Relaxed point defects in WNiPt (P21/m)

Each is one defect in a periodic cell, named by the atoms that it adds and removes. Nearby atoms may have rearranged, and its site needn't be the most stable one. Unless it was free, the lattice is the bulk crystal's, which may come from another functional.

One Ni vacancy (Ni23Pt24W24), relaxed in r2SCAN:
71
Lattice="9.392 0 0.0414 -4.696 8.7813 -0.0207 -6.9847 0 11.9719" pbc="T T T"
W 0.843 1.098 0.047
W 0.844 5.497 0.038
W 5.517 1.098 0.078
W 5.54 5.48 0.059
Ni 1.524 3.303 1.343
Pt -1.587 5.485 1.323
Pt 3.109 5.492 1.344
Ni -3.172 7.673 1.322
Pt 3.04 1.098 1.401
Pt 7.806 1.098 1.38
Ni 6.233 3.289 1.376
Ni 1.537 7.687 1.356
Ni -3.866 5.474 2.629
Ni 0.83 5.502 2.65
Pt -5.41 7.701 2.643
Ni 5.529 1.098 2.69
Pt -0.714 3.276 2.664
Pt 3.952 3.285 2.682
Pt -0.744 7.692 2.661
W -3.175 3.293 3.948
W 1.516 3.273 3.949
W -3.18 7.704 3.928
W -1.47 1.098 4.019
W -1.482 5.482 4.023
W 3.214 5.494 4.043
W 1.521 7.684 3.969
W 3.221 1.098 4.077
Pt 0.777 1.098 5.314
Ni -0.798 3.286 5.334
Pt -3.906 5.508 5.303
Pt 0.79 5.469 5.323
Ni -5.494 7.691 5.313
Ni -0.79 7.669 5.339
Pt 5.49 1.098 5.361
Ni 3.906 3.308 5.359
Ni -6.179 5.49 6.627
Ni -1.483 5.487 6.648
Pt -7.765 7.674 6.632
Ni -1.487 1.098 6.654
Ni 3.216 1.098 6.688
Pt -3.069 3.303 6.653
Pt 1.632 3.282 6.672
Pt -3.064 7.695 6.651
W -5.502 3.294 7.942
W -5.502 7.687 7.938
W -3.81 1.098 8.024
W 0.887 1.098 8.048
W -0.806 3.29 7.959
W -3.806 5.493 8.017
W 0.89 5.483 8.037
W -0.806 7.683 7.962
Pt -1.556 1.098 9.334
Ni -3.128 3.294 9.327
Pt -6.243 5.492 9.304
Pt -1.547 5.484 9.325
Ni -7.824 7.683 9.307
Ni -3.127 7.684 9.33
Pt 3.151 1.098 9.376
Ni 1.569 3.292 9.35
Pt -5.398 3.302 10.645
Ni -8.514 5.487 10.617
Ni -3.818 5.49 10.638
Pt -10.094 7.675 10.624
Pt -5.398 7.688 10.648
Ni -3.823 1.098 10.658
Ni 0.867 1.098 10.667
Pt -0.702 3.289 10.669
W -7.829 3.285 11.937
W -7.84 7.691 11.936
W -3.144 3.286 11.957
W -3.133 7.692 11.958
